Relaxed point defects in LiCu4BeMg9Al5Te20 (I-4)

Each is one defect in a periodic cell, named by the atoms that it adds and removes. Nearby atoms may have rearranged, and its site needn't be the most stable one. Unless it was free, the lattice is the bulk crystal's, which may come from another functional.

One Te vacancy (Al10Be2Cu8Li2Mg18Te39, charge +2), relaxed in r2SCAN+rVV10:
79
Lattice="0 0 12.3159 13.8909 0 0 0 13.8909 0" pbc="T T T"
Mg 12.485 4.206 0.002
Cu 2.87 5.556 0.03
Cu 11.013 8.366 0.024
Mg 1.313 9.68 0.001
Te 4.94 6.354 1.308
Te 8.968 7.497 1.331
Te 7.51 11.89 1.449
Te 10.279 3.482 1.486
Te 0.875 4.785 1.547
Te 12.976 9.143 1.541
Te 3.551 10.415 1.467
Te 6.372 2.003 1.581
Te 11.918 13.187 1.611
Al 4.223 8.324 2.885
Mg 8.317 9.689 2.941
Mg 5.524 4.233 2.996
Al 9.65 5.534 2.975
Mg 13.829 7.005 3.044
Al 12.416 11.134 3.149
Al 6.907 13.812 3.105
Mg 10.99 1.389 3.158
Al 1.131 3.31 3.632
Mg 2.997 11.411 3.973
Te 2.172 7.855 4.502
Te 6.135 9.024 4.525
Te 7.67 4.949 4.576
Te 11.704 6.057 4.553
Te 10.395 10.468 4.637
Te 8.889 0.506 4.726
Te 3.437 3.409 4.721
Te 4.837 13.37 4.674
Te 13.214 1.96 4.826
Te 0.445 11.929 4.793
Cu 1.475 9.879 6.003
Cu 12.486 4.105 6.077
Li 6.989 7.03 6.123
Cu 4.073 1.403 6.244
Mg 8.255 2.779 6.18
Mg 2.784 5.722 6.206
Mg 11.169 8.275 6.154
Mg 5.731 11.212 6.198
Cu 9.853 12.469 6.16
Be 13.881 13.882 6.248
Te 2.013 0.567 7.523
Te 11.848 13.339 7.542
Te 10.507 3.477 7.649
Te 0.523 4.961 7.592
Te 13.441 8.977 7.575
Te 3.438 10.44 7.593
Te 4.983 6.247 7.737
Te 7.932 11.695 7.733
Te 6.034 2.171 7.751
Te 9.002 7.692 7.756
Mg 1.343 2.777 9.095
Mg 12.516 11.11 9.113
Al 2.746 12.467 9.1
Al 11.129 1.433 9.157
Al 13.881 6.965 9.214
Mg 6.999 13.848 9.166
Al 5.513 4.242 9.306
Mg 9.706 5.547 9.349
Mg 4.193 8.35 9.345
Al 8.397 9.665 9.345
Te 9.084 0.913 10.741
Te 13.14 2.043 10.738
Te 0.792 11.858 10.706
Te 4.825 12.893 10.68
Te 3.43 3.571 10.791
Te 11.883 6.445 10.836
Te 2.008 7.46 10.831
Te 10.435 10.36 10.817
Te 7.486 4.89 10.952
Te 6.401 8.96 10.955
Mg 4.729 1.434 11.845
Li 13.874 13.857 12.248
Cu 8.258 2.83 12.306
Be 6.969 6.929 12.281
Cu 5.593 10.997 12.307
Mg 9.749 12.602 12.291

One Te vacancy (Al10Be2Cu8Li2Mg18Te39, charge -2), relaxed in r2SCAN+rVV10:
79
Lattice="0 0 12.3159 13.8909 0 0 0 13.8909 0" pbc="T T T"
Cu 8.303 2.831 0.024
Mg 12.618 4.195 0.025
Be 6.921 6.927 0.016
Mg 1.414 9.748 0.034
Cu 2.808 5.41 0.057
Cu 11.049 8.389 0.051
Mg 9.806 12.606 0.056
Mg 3.8 0.829 0.24
Li 0.609 0.217 0.286
Te 4.884 6.381 1.348
Te 6.276 1.945 1.378
Te 8.978 7.496 1.357
Te 7.504 11.907 1.449
Te 10.342 3.459 1.5
Te 12.086 13.21 1.55
Te 0.915 4.544 1.644
Te 13.049 9.101 1.575
Te 3.529 10.574 1.593
Mg 2.572 13.382 2.639
Mg 5.483 4.116 2.944
Al 4.168 8.425 2.923
Al 9.686 5.509 2.991
Mg 0.049 6.814 2.995
Mg 8.336 9.723 2.962
Al 6.886 0.034 3.058
Mg 11.174 1.375 3.229
Al 1.414 2.16 3.158
Al 12.581 11.184 3.158
Te 7.661 4.905 4.529
Te 2.143 7.841 4.543
Te 6.183 8.962 4.543
Te 3.409 3.403 4.631
Te 11.724 6.068 4.576
Te 10.479 10.522 4.606
Te 4.797 13.414 4.55
Te 8.93 0.527 4.664
Te 0.688 12.007 4.665
Te 13.209 2.088 4.964
Cu 1.407 9.888 6
Mg 5.532 11.198 6.047
Mg 2.753 5.613 6.103
Mg 11.152 8.299 6.136
Be 13.847 0.025 6.151
Cu 4.098 1.45 6.159
Mg 8.271 2.762 6.168
Cu 12.395 4.164 6.238
Li 6.9 6.921 6.178
Cu 9.802 12.478 6.171
Te 2.031 0.56 7.5
Te 11.846 13.301 7.544
Te 13.395 9.004 7.607
Te 3.381 10.394 7.616
Te 6.056 2.159 7.731
Te 0.531 4.958 7.656
Te 7.804 11.698 7.651
Te 10.443 3.469 7.764
Te 4.887 6.14 7.816
Te 8.975 7.698 7.755
Al 2.777 12.464 9.112
Al 11.186 1.391 9.198
Mg 1.43 2.762 9.155
Al 0.03 6.986 9.241
Mg 12.554 11.148 9.183
Mg 7.005 13.886 9.188
Al 8.342 9.71 9.316
Al 5.467 4.121 9.405
Mg 9.68 5.579 9.411
Mg 4.173 8.333 9.356
Te 4.864 12.942 10.62
Te 9.13 0.881 10.768
Te 13.197 1.976 10.774
Te 10.403 10.367 10.814
Te 0.797 11.944 10.759
Te 3.493 3.349 10.937
Te 11.898 6.44 10.855
Te 2.023 7.443 10.899
Te 7.475 4.896 10.991
Te 6.39 8.972 10.971
Cu 5.487 11.033 12.292

One Te vacancy (Al10Be2Cu8Li2Mg18Te39, charge +1, atomic moments summing to 0.4 μB), relaxed in r2SCAN+rVV10:
79
Lattice="0 0 12.3159 13.8909 0 0 0 13.8909 0" pbc="T T T"
Mg 12.526 4.243 0.02
Cu 2.852 5.573 0.044
Cu 11.023 8.363 0.03
Mg 1.303 9.685 0.008
Te 4.949 6.338 1.312
Te 8.963 7.493 1.324
Te 7.506 11.884 1.448
Te 10.295 3.484 1.482
Te 0.894 4.702 1.521
Te 3.549 10.408 1.472
Te 6.388 2.009 1.573
Te 12.984 9.115 1.561
Te 11.892 13.169 1.606
Al 4.223 8.309 2.881
Mg 8.319 9.682 2.941
Mg 5.465 4.204 3.034
Al 9.639 5.526 2.97
Mg 0.002 6.902 2.978
Al 12.421 11.123 3.148
Al 6.888 13.808 3.103
Mg 11.005 1.394 3.18
Mg 3.011 11.301 4.037
Al 0.858 3.947 4.103
Te 11.705 6.065 4.521
Te 2.184 7.842 4.504
Te 6.138 9.023 4.528
Te 7.658 4.937 4.564
Te 10.392 10.464 4.64
Te 8.875 0.501 4.719
Te 13.269 1.846 4.722
Te 3.398 3.349 4.662
Te 4.815 13.35 4.661
Te 0.445 11.911 4.795
Cu 12.659 4.06 5.919
Cu 1.474 9.86 6.008
Mg 2.825 5.625 6.135
Li 6.979 7.013 6.121
Mg 11.178 8.264 6.143
Be 13.863 -0.001 6.243
Cu 4.072 1.412 6.226
Mg 8.279 2.783 6.183
Mg 5.74 11.225 6.196
Cu 9.847 12.473 6.157
Te 2.012 0.57 7.52
Te 10.587 3.486 7.576
Te 0.558 4.962 7.613
Te 13.44 8.974 7.582
Te 3.439 10.454 7.597
Te 11.847 13.32 7.551
Te 6.045 2.169 7.739
Te 4.973 6.244 7.736
Te 9.001 7.692 7.746
Te 7.928 11.705 7.748
Al 11.136 1.447 9.126
Mg 1.343 2.771 9.109
Mg 12.516 11.108 9.126
Al 2.732 12.484 9.104
Al 13.882 6.959 9.223
Mg 6.989 13.866 9.182
Al 5.518 4.236 9.296
Mg 9.716 5.513 9.303
Mg 4.185 8.346 9.331
Al 8.394 9.66 9.343
Te 9.093 0.923 10.728
Te 13.12 2.054 10.735
Te 0.783 11.88 10.726
Te 4.811 12.907 10.692
Te 3.438 3.585 10.79
Te 11.86 6.446 10.816
Te 2.011 7.478 10.826
Te 10.427 10.354 10.823
Te 7.499 4.891 10.936
Te 6.393 8.959 10.947
Mg 4.69 1.444 11.883
Li 13.872 0.007 12.287
Cu 8.28 2.84 12.302
Be 6.965 6.924 12.276
Cu 5.584 10.995 12.307
Mg 9.738 12.606 12.282

One Li vacancy (Al10Be2Cu8LiMg18Te40, charge -1), relaxed in r2SCAN+rVV10:
79
Lattice="0 0 12.3159 13.8909 0 0 0 13.8909 0" pbc="T T T"
Mg 4.109 1.288 0.041
Cu 2.842 5.52 0.03
Cu 11.047 8.371 0.031
Mg 9.783 12.598 0.042
Te 4.906 6.395 1.345
Te 8.986 7.493 1.346
Te 6.401 1.993 1.445
Te 7.491 11.892 1.448
Te 1.859 0.738 1.504
Te 10.362 3.46 1.498
Te 3.528 10.427 1.5
Te 12.034 13.151 1.503
Te 0.883 4.769 1.576
Te 13.007 9.121 1.578
Mg 5.552 4.175 2.95
Al 9.708 5.512 2.975
Al 4.184 8.375 2.974
Mg 8.341 9.711 2.952
Mg 11.185 1.312 3.131
Al 1.428 2.697 3.137
Mg 0.001 6.945 3.056
Al 12.464 11.193 3.138
Mg 2.711 12.578 3.132
Al 6.947 13.889 3.072
Te 7.7 4.916 4.548
Te 6.19 8.97 4.548
Te 3.465 3.397 4.641
Te 11.731 6.057 4.582
Te 2.161 7.831 4.583
Te 10.427 10.492 4.643
Te 8.977 0.52 4.661
Te 4.917 13.371 4.663
Te 13.336 2.034 4.803
Te 0.558 11.856 4.802
Cu 12.473 4.086 6.124
Cu 1.416 9.804 6.124
Be 0.003 -0.001 6.155
Cu 4.086 1.417 6.189
Mg 8.283 2.742 6.159
Mg 2.745 5.608 6.155
Li 6.946 6.944 6.157
Mg 11.148 8.281 6.154
Mg 5.609 11.146 6.158
Cu 9.804 12.474 6.188
Te 2.034 0.555 7.511
Te 11.858 13.334 7.51
Te 13.371 8.974 7.65
Te 6.059 2.161 7.73
Te 10.493 3.463 7.672
Te 0.521 4.914 7.65
Te 3.398 10.425 7.67
Te 7.832 11.73 7.729
Te 4.919 6.19 7.766
Te 8.974 7.7 7.765
Al 11.194 1.425 9.175
Mg 1.314 2.707 9.182
Al 0 6.944 9.239
Mg 12.58 11.181 9.18
Al 2.699 12.463 9.174
Mg 6.946 -0.001 9.256
Al 5.514 4.183 9.338
Al 8.377 9.707 9.337
Mg 9.715 5.55 9.361
Mg 4.179 8.34 9.362
Te 9.122 0.88 10.735
Te 4.77 13.007 10.734
Te 13.153 1.856 10.808
Te 3.463 3.526 10.814
Te 10.429 10.362 10.812
Te 0.74 12.031 10.808
Te 11.896 6.4 10.866
Te 1.995 7.489 10.863
Te 7.495 4.905 10.966
Te 6.398 8.984 10.967
Cu 8.37 2.841 12.28
Mg 12.601 4.106 12.271
Be 6.948 6.944 12.314
Mg 1.291 9.781 12.271
Cu 5.519 11.047 12.282

One Mg vacancy (Al10Be2Cu8Li2Mg17Te40, charge -2), relaxed in r2SCAN+rVV10:
79
Lattice="0 0 12.3159 13.8909 0 0 0 13.8909 0" pbc="T T T"
Be 6.942 6.944 0.032
Mg 12.67 4.242 0.111
Cu 2.763 5.481 0.105
Cu 11.106 8.409 0.108
Mg 1.214 9.646 0.114
Te 4.89 6.407 1.344
Te 8.988 7.484 1.348
Te 6.412 2.012 1.461
Te 10.346 3.489 1.488
Te 3.537 10.403 1.491
Te 7.475 11.881 1.463
Te 2.011 0.735 1.615
Te 11.873 13.158 1.613
Te 0.859 4.914 1.732
Te 13.019 8.981 1.729
Mg 5.517 4.207 2.956
Al 9.755 5.54 3.042
Al 4.13 8.35 3.041
Mg 8.37 9.686 2.959
Al 6.945 0.001 3.077
Al 1.402 2.815 3.11
Al 12.483 11.079 3.109
Mg 11.15 1.429 3.194
Mg 2.741 12.467 3.194
Te 11.856 6.083 4.417
Te 2.037 7.815 4.426
Te 7.676 4.929 4.539
Te 6.208 8.958 4.538
Te 8.955 0.534 4.691
Te 3.455 3.406 4.661
Te 10.432 10.488 4.663
Te 4.934 13.362 4.692
Te 13.35 2.053 4.807
Te 0.537 11.845 4.802
Cu 12.425 4.179 6.046
Mg 2.702 5.729 6.042
Mg 11.187 8.163 6.041
Cu 1.46 9.726 6.045
Be 0.001 0.001 6.119
Cu 4.08 1.425 6.19
Mg 8.254 2.782 6.156
Li 6.945 6.945 6.175
Mg 5.633 11.109 6.154
Cu 9.806 12.471 6.19
Te 2.025 0.546 7.513
Te 11.864 13.345 7.512
Te 10.491 3.489 7.642
Te 0.516 4.954 7.597
Te 13.373 8.939 7.595
Te 3.398 10.403 7.642
Te 6.045 2.174 7.741
Te 4.88 6.195 7.744
Te 9.007 7.699 7.744
Te 7.841 11.718 7.739
Al 11.157 1.445 9.134
Mg 1.377 2.786 9.1
Mg 12.51 11.105 9.1
Al 2.73 12.444 9.136
Mg 6.945 0 9.233
Al 13.888 6.947 9.235
Al 5.496 4.214 9.334
Al 8.388 9.678 9.334
Mg 9.729 5.566 9.368
Mg 4.157 8.327 9.37
Te 9.116 0.898 10.728
Te 13.136 2.062 10.725
Te 0.75 11.824 10.726
Te 4.772 12.993 10.728
Te 3.454 3.546 10.827
Te 10.431 10.347 10.826
Te 11.894 6.429 10.874
Te 1.99 7.464 10.873
Te 7.489 4.919 10.956
Te 6.396 8.972 10.957
Mg 4.162 1.309 12.314
Cu 8.363 2.863 12.278
Cu 5.52 11.028 12.281
Mg 9.725 12.581 12.314
Li -0.001 13.889 12.294

One Mg vacancy (Al10Be2Cu8Li2Mg17Te40, charge -1, atomic moments summing to 0.7 μB), relaxed in r2SCAN+rVV10:
79
Lattice="0 0 12.3159 13.8909 0 0 0 13.8909 0" pbc="T T T"
Be 6.948 6.951 0.021
Mg 9.72 12.588 -0.001
Mg 12.652 4.251 0.116
Cu 2.769 5.485 0.11
Cu 11.104 8.398 0.11
Mg 1.227 9.653 0.107
Te 4.901 6.404 1.34
Te 8.989 7.485 1.357
Te 6.415 2.007 1.455
Te 10.346 3.482 1.49
Te 3.539 10.42 1.483
Te 7.472 11.882 1.462
Te 2.002 0.752 1.608
Te 11.878 13.154 1.609
Te 0.88 4.921 1.747
Te 13.026 8.973 1.737
Mg 5.534 4.199 2.955
Al 9.747 5.529 3.039
Al 4.144 8.364 3.007
Mg 8.356 9.691 2.962
Al 6.946 0.002 3.077
Al 1.416 2.803 3.142
Al 12.466 11.088 3.116
Mg 11.144 1.416 3.198
Mg 2.744 12.487 3.192
Te 11.867 6.076 4.406
Te 2.03 7.82 4.416
Te 7.682 4.933 4.546
Te 6.193 8.948 4.541
Te 8.952 0.529 4.695
Te 3.471 3.405 4.668
Te 10.424 10.486 4.668
Te 4.935 13.365 4.693
Te 13.349 2.048 4.811
Te 0.535 11.849 4.796
Cu 12.425 4.174 6.039
Mg 2.699 5.706 6.05
Mg 11.186 8.17 6.036
Cu 1.439 9.731 6.044
Be 13.888 0.002 6.131
Mg 5.643 11.115 6.147
Cu 4.084 1.42 6.198
Mg 8.247 2.777 6.16
Li 6.946 6.944 6.183
Cu 9.804 12.472 6.197
Te 2.024 0.546 7.511
Te 11.862 13.35 7.513
Te 10.49 3.496 7.634
Te 0.51 4.953 7.594
Te 13.367 8.937 7.597
Te 3.397 10.385 7.621
Te 4.876 6.198 7.743
Te 9.014 7.698 7.741
Te 7.846 11.713 7.748
Te 6.039 2.179 7.751
Al 11.158 1.455 9.135
Mg 1.372 2.783 9.101
Mg 12.504 11.114 9.098
Al 2.716 12.436 9.123
Mg 6.944 0.001 9.232
Al 0 6.945 9.234
Al 5.491 4.221 9.34
Al 8.398 9.673 9.337
Mg 9.725 5.565 9.366
Mg 4.163 8.324 9.372
Te 9.118 0.9 10.724
Te 13.137 2.072 10.733
Te 0.745 11.822 10.722
Te 4.762 12.98 10.708
Te 3.445 3.543 10.842
Te 10.444 10.346 10.84
Te 11.899 6.431 10.874
Te 1.991 7.464 10.873
Te 7.49 4.923 10.958
Te 6.402 8.977 10.955
Li 13.888 -0.001 12.286
Mg 4.168 1.295 12.313
Cu 8.364 2.862 12.271
Cu 5.527 11.035 12.272

One Al vacancy (Al9Be2Cu8Li2Mg18Te40, charge -3), relaxed in r2SCAN+rVV10:
79
Lattice="0 0 12.3159 13.8909 0 0 0 13.8909 0" pbc="T T T"
Cu 2.858 5.636 0.002
Be 6.946 6.944 0.014
Te 4.93 6.381 1.372
Te 8.959 7.507 1.371
Te 6.416 2.003 1.454
Te 10.361 3.483 1.508
Te 0.889 4.781 1.55
Te 3.526 10.408 1.51
Te 7.475 11.885 1.457
Te 2.034 0.761 1.591
Te 12.995 9.111 1.552
Te 11.858 13.13 1.588
Mg 5.558 4.189 2.973
Al 9.716 5.543 2.996
Al 4.168 8.344 2.996
Mg 8.335 9.699 2.974
Al 6.945 -0.001 3.077
Mg -0.001 6.946 3.078
Mg 11.137 1.388 3.177
Al 1.4 2.774 3.157
Al 12.489 11.118 3.158
Mg 2.755 12.502 3.182
Te 3.463 3.416 4.643
Te 7.705 4.911 4.566
Te 11.723 6.052 4.6
Te 2.163 7.837 4.606
Te 6.183 8.978 4.562
Te 10.427 10.473 4.647
Te 8.951 0.529 4.696
Te 4.941 13.361 4.699
Te 13.328 2.011 4.781
Te 0.562 11.875 4.785
Be 0.001 13.889 6.142
Cu 4.072 1.43 6.187
Mg 8.288 2.768 6.211
Cu 12.58 4.082 6.152
Mg 2.624 5.571 6.239
Li 6.944 6.946 6.176
Mg 11.268 8.317 6.24
Cu 1.301 9.807 6.162
Mg 5.602 11.119 6.211
Cu 9.816 12.463 6.186
Te 2.026 0.551 7.514
Te 11.864 13.339 7.514
Te 6.041 2.176 7.745
Te 10.502 3.503 7.669
Te 0.461 5.034 7.691
Te 4.905 6.203 7.747
Te 8.983 7.688 7.746
Te 13.426 8.849 7.703
Te 3.385 10.385 7.67
Te 7.848 11.715 7.741
Mg 1.328 2.875 8.999
Mg 12.563 11.015 9.001
Al 11.177 1.451 9.129
Al 2.712 12.438 9.129
Mg 6.946 -0.001 9.234
Al 5.495 4.233 9.342
Al 8.394 9.659 9.341
Mg 9.821 5.62 9.468
Mg 4.07 8.271 9.472
Te 9.121 0.903 10.728
Te 13.149 2.039 10.722
Te 0.741 11.85 10.725
Te 4.77 12.986 10.724
Te 3.442 3.558 10.801
Te 11.982 6.481 10.771
Te 1.909 7.407 10.775
Te 10.446 10.333 10.801
Te 7.499 4.921 10.957
Te 6.393 8.972 10.958
Mg 12.517 4.323 12.229
Mg 1.371 9.567 12.232
Li 0.002 0.001 12.293
Mg 4.176 1.34 12.258
Cu 8.372 2.873 12.283
Cu 11.026 8.25 12.31
Cu 5.513 11.018 12.284
Mg 9.714 12.548 12.26

One Al vacancy (Al9Be2Cu8Li2Mg18Te40, charge -2, atomic moments summing to 0.7 μB), relaxed in r2SCAN+rVV10:
79
Lattice="0 0 12.3159 13.8909 0 0 0 13.8909 0" pbc="T T T"
Te 4.911 6.397 1.344
Te 8.959 7.492 1.352
Te 6.416 2.006 1.457
Te 10.36 3.475 1.511
Te 3.516 10.405 1.49
Te 7.475 11.882 1.458
Te 2.03 0.759 1.597
Te 0.883 4.777 1.566
Te 12.991 9.112 1.557
Te 11.862 13.139 1.6
Mg 5.546 4.191 2.961
Al 9.707 5.533 2.99
Al 4.167 8.359 2.99
Mg 8.343 9.696 2.968
Al 6.945 -0.001 3.077
Mg 13.889 6.95 3.078
Mg 11.137 1.393 3.197
Al 1.416 2.769 3.165
Al 12.482 11.127 3.167
Mg 2.756 12.497 3.179
Te 7.693 4.922 4.554
Te 11.72 6.061 4.595
Te 2.159 7.847 4.598
Te 6.185 8.973 4.55
Te 8.949 0.528 4.7
Te 3.464 3.426 4.656
Te 10.43 10.465 4.656
Te 4.937 13.362 4.694
Te 13.345 2.026 4.807
Te 0.559 11.882 4.79
Be 0.004 0 6.162
Cu 4.077 1.428 6.185
Mg 8.278 2.773 6.196
Cu 12.547 4.091 6.154
Mg 2.64 5.6 6.229
Li 6.947 6.951 6.174
Mg 11.269 8.31 6.25
Cu 1.304 9.813 6.16
Mg 5.611 11.122 6.197
Cu 9.814 12.462 6.187
Te 2.031 0.558 7.518
Te 11.863 13.332 7.516
Te 6.045 2.174 7.74
Te 10.495 3.497 7.68
Te 0.459 5.018 7.69
Te 4.907 6.204 7.746
Te 8.989 7.687 7.75
Te 13.452 8.84 7.711
Te 3.387 10.402 7.658
Te 7.846 11.716 7.741
Mg 1.331 2.851 9.034
Mg 12.562 11.017 9.008
Al 11.172 1.435 9.136
Al 2.721 12.448 9.134
Mg 6.947 -0.001 9.234
Al 5.508 4.226 9.333
Al 8.385 9.664 9.334
Mg 4.083 8.289 9.427
Mg 9.821 5.623 9.462
Te 9.119 0.899 10.731
Te 13.145 2.033 10.727
Te 0.737 11.857 10.716
Te 4.772 12.988 10.726
Te 3.454 3.543 10.798
Te 12.001 6.472 10.785
Te 1.926 7.395 10.784
Te 10.442 10.333 10.795
Te 7.505 4.917 10.951
Te 6.382 8.973 10.95
Mg 12.519 4.298 12.247
Mg 1.337 9.591 12.231
Mg 4.18 1.327 12.273
Cu 8.371 2.869 12.283
Cu 2.849 5.598 12.314
Be 6.94 6.942 12.305
Cu 11.03 8.264 12.305
Cu 5.516 11.022 12.284
Mg 9.717 12.552 12.271
Li 0.001 13.889 12.299

One interstitial Te atom (Al10Be2Cu8Li2Mg18Te41, charge -2), loosely relaxed in r2SCAN+rVV10:
81
Lattice="0 0 12.3159 13.8909 0 0 0 13.8909 0" pbc="T T T"
Cu 8.428 2.9 -0.001
Cu 2.898 5.492 0.038
Cu 5.546 10.865 0.18
Be 6.937 7.062 0.273
Te 6.464 2.004 1.435
Te 1.971 0.786 1.461
Te 10.391 3.496 1.544
Te 0.889 4.762 1.538
Te 4.867 6.425 1.496
Te 9.023 7.6 1.486
Te 12.996 9.033 1.521
Te 3.435 10.239 1.474
Te 7.555 11.782 1.494
Te 11.87 13.033 1.63
Mg 5.568 4.149 2.947
Mg 2.497 12.395 2.926
Al 9.729 5.56 3.008
Al 6.873 13.825 2.972
Mg 11.004 1.292 3.15
Al 1.411 2.708 3.112
Mg 0.032 6.919 3.055
Al 4.15 8.381 3.147
Mg 8.226 9.679 3.163
Al 12.393 10.995 3.175
Te 4.719 13.21 4.247
Te 7.695 4.975 4.53
Te 13.269 1.97 4.634
Te 3.452 3.406 4.617
Te 11.776 6.055 4.593
Te 8.826 0.404 4.688
Te 2.1 7.799 4.676
Te 6.047 9.182 4.745
Te 10.391 10.384 4.744
Te 0.458 11.768 4.757
Cu 3.644 1.15 5.741
Mg 8.483 2.796 6
Cu 12.743 4.076 5.983
Be 13.596 13.801 6.028
Li 6.893 7.037 6.135
Mg 2.833 5.616 6.205
Cu 1.365 9.792 6.175
Cu 9.641 12.349 6.246
Mg 11.097 8.168 6.266
Mg 5.497 11.663 6.427
Te 1.636 0.508 7.274
Te 10.829 3.36 7.481
Te 11.716 13.201 7.494
Te 0.62 4.91 7.636
Te 5.051 0.476 7.745
Te 13.344 8.895 7.682
Te 3.356 10.448 7.677
Te 4.921 6.32 7.838
Te 8.939 7.477 7.821
Te 7.851 11.581 7.922
Te 7.331 3.03 8.408
Al 3.19 12.786 8.903
Mg 1.449 2.658 9.023
Al 11.229 1.361 9.099
Mg 9.344 5.05 9.217
Mg 12.635 11.139 9.171
Al 13.805 6.849 9.268
Mg 4.123 8.439 9.427
Al 8.408 9.502 9.381
Al 5.591 4.465 9.546
Mg 7.073 13.883 9.459
Te 0.964 11.953 10.575
Te 13.219 1.964 10.688
Te 11.688 6.236 10.717
Te 3.501 3.498 10.778
Te 10.501 10.227 10.793
Te 9.313 0.859 10.884
Te 1.935 7.406 10.863
Te 6.4 8.921 11.047
Te 4.901 12.821 11.024
Te 7.458 5.104 11.332
Mg 1.244 9.742 12.174
Li 13.846 13.761 12.245
Mg 4.249 1.261 12.268
Mg 12.585 4.145 12.261
Cu 11.055 8.198 12.298
Mg 9.767 12.417 12.293

One interstitial Te atom (Al10Be2Cu8Li2Mg18Te41, charge -1, atomic moments summing to 0.6 μB), loosely relaxed in r2SCAN+rVV10:
81
Lattice="0 0 12.3159 13.8909 0 0 0 13.8909 0" pbc="T T T"
Cu 2.893 5.499 0.032
Mg 9.787 12.408 0.007
Cu 5.576 10.925 0.127
Be 6.944 7.053 0.236
Te 6.461 2.024 1.447
Te 1.981 0.775 1.489
Te 10.383 3.503 1.537
Te 0.889 4.776 1.536
Te 4.869 6.432 1.465
Te 9.021 7.585 1.463
Te 13.014 9.037 1.518
Te 3.477 10.313 1.464
Te 7.55 11.815 1.507
Te 11.89 13.038 1.643
Mg 5.564 4.172 2.953
Al 9.722 5.56 3.01
Mg 2.507 12.414 2.99
Al 6.899 13.862 2.992
Mg 10.997 1.301 3.136
Al 1.368 2.718 3.099
Mg 0.029 6.923 3.064
Al 4.156 8.397 3.099
Mg 8.256 9.682 3.128
Al 12.41 10.992 3.172
Te 4.763 13.22 4.336
Te 7.688 4.979 4.545
Te 13.239 1.989 4.646
Te 3.421 3.41 4.6
Te 11.766 6.06 4.593
Te 2.123 7.816 4.648
Te 8.842 0.424 4.706
Te 6.078 9.132 4.701
Te 10.401 10.382 4.731
Te 0.457 11.768 4.778
Cu 3.584 1.157 5.748
Mg 8.459 2.807 6.025
Cu 12.692 4.086 6.006
Be 13.586 13.813 6.004
Li 6.914 7.033 6.149
Mg 2.82 5.628 6.194
Cu 1.374 9.783 6.177
Cu 9.676 12.357 6.221
Mg 11.097 8.172 6.268
Mg 5.543 11.462 6.377
Te 1.602 0.52 7.307
Te 10.779 3.376 7.52
Te 11.726 13.218 7.498
Te 0.6 4.935 7.621
Te 4.954 0.379 7.702
Te 13.345 8.907 7.679
Te 3.359 10.421 7.692
Te 4.935 6.277 7.818
Te 8.946 7.476 7.835
Te 7.877 11.566 7.886
Te 7.211 2.823 8.427
Al 3.093 12.731 8.943
Mg 1.415 2.705 9.026
Al 11.228 1.361 9.123
Mg 12.632 11.145 9.166
Mg 9.403 5.087 9.272
Al 13.813 6.87 9.266
Mg 4.137 8.392 9.422
Al 8.425 9.506 9.389
Mg 7.152 13.855 9.403
Al 5.57 4.424 9.532
Te 0.957 11.964 10.596
Te 13.22 1.979 10.697
Te 11.713 6.257 10.731
Te 3.476 3.503 10.775
Te 10.51 10.235 10.8
Te 9.33 0.84 10.908
Te 1.942 7.418 10.865
Te 6.403 8.935 11.035
Te 4.931 12.896 10.966
Te 7.452 5.072 11.287
Mg 1.274 9.748 12.195
Mg 4.24 1.295 12.29
Cu 8.432 2.886 12.305
Mg 12.582 4.158 12.269
Cu 11.063 8.208 12.307
Li 13.849 13.787 12.261

One interstitial Te atom (Al10Be2Cu8Li2Mg18Te41, charge -3, atomic moments summing to 0.4 μB), loosely relaxed in r2SCAN+rVV10:
81
Lattice="0 0 12.3159 13.8909 0 0 0 13.8909 0" pbc="T T T"
Cu 2.911 5.482 0.026
Cu 5.606 10.832 0.243
Be 6.932 7.054 0.281
Te 1.976 0.786 1.423
Te 6.446 1.978 1.423
Te 3.427 10.212 1.441
Te 10.39 3.507 1.518
Te 0.896 4.774 1.535
Te 4.864 6.426 1.504
Te 9.016 7.609 1.496
Te 12.965 8.981 1.547
Te 7.596 11.75 1.566
Te 11.822 13.013 1.641
Mg 5.576 4.136 2.926
Mg 2.475 12.379 2.874
Al 9.737 5.562 3.001
Al 6.857 13.813 2.982
Mg 10.95 1.292 3.121
Al 1.415 2.698 3.087
Mg 0.046 6.906 3.099
Al 4.142 8.388 3.155
Mg 8.214 9.649 3.23
Al 12.37 10.964 3.168
Te 4.693 13.18 4.218
Te 7.698 4.978 4.518
Te 13.219 1.995 4.557
Te 3.452 3.422 4.589
Te 11.772 6.046 4.612
Te 8.805 0.412 4.704
Te 2.099 7.832 4.714
Te 0.438 11.755 4.715
Te 6.008 9.196 4.783
Te 10.392 10.372 4.773
Cu 3.636 1.141 5.673
Be 13.557 13.822 5.91
Mg 8.502 2.811 6.003
Cu 12.784 4.073 5.992
Li 6.895 7.041 6.141
Mg 2.829 5.614 6.209
Cu 1.4 9.859 6.233
Mg 11.107 8.164 6.291
Cu 9.645 12.359 6.254
Mg 5.437 11.738 6.489
Te 1.603 0.483 7.104
Te 10.851 3.355 7.476
Te 11.738 13.194 7.478
Te 5.077 0.532 7.694
Te 0.669 4.817 7.678
Te 13.361 8.879 7.689
Te 4.911 6.361 7.843
Te 8.938 7.479 7.833
Te 3.298 10.621 7.801
Te 7.843 11.575 7.905
Te 7.351 3.089 8.403
Mg 1.565 2.459 9.016
Al 11.262 1.354 9.089
Al 3.143 13.069 9.086
Mg 9.361 5.05 9.222
Al 13.839 6.809 9.247
Mg 12.652 11.127 9.199
Mg 7.093 0.023 9.407
Mg 4.095 8.518 9.403
Al 8.387 9.509 9.39
Al 5.594 4.506 9.554
Te 13.254 1.952 10.67
Te 11.708 6.23 10.708
Te 0.895 11.921 10.672
Te 3.526 3.496 10.775
Te 10.485 10.224 10.787
Te 9.326 0.864 10.858
Te 1.949 7.393 10.853
Te 5.086 12.782 11.047
Te 6.389 8.901 11.052
Te 7.47 5.1 11.344
Mg 4.254 1.199 12.181
Mg 12.608 4.133 12.24
Mg 1.182 9.697 12.178
Cu 8.418 2.875 12.311
Cu 11.044 8.189 12.284
Mg 9.733 12.413 12.276
Li 13.79 13.762 12.278
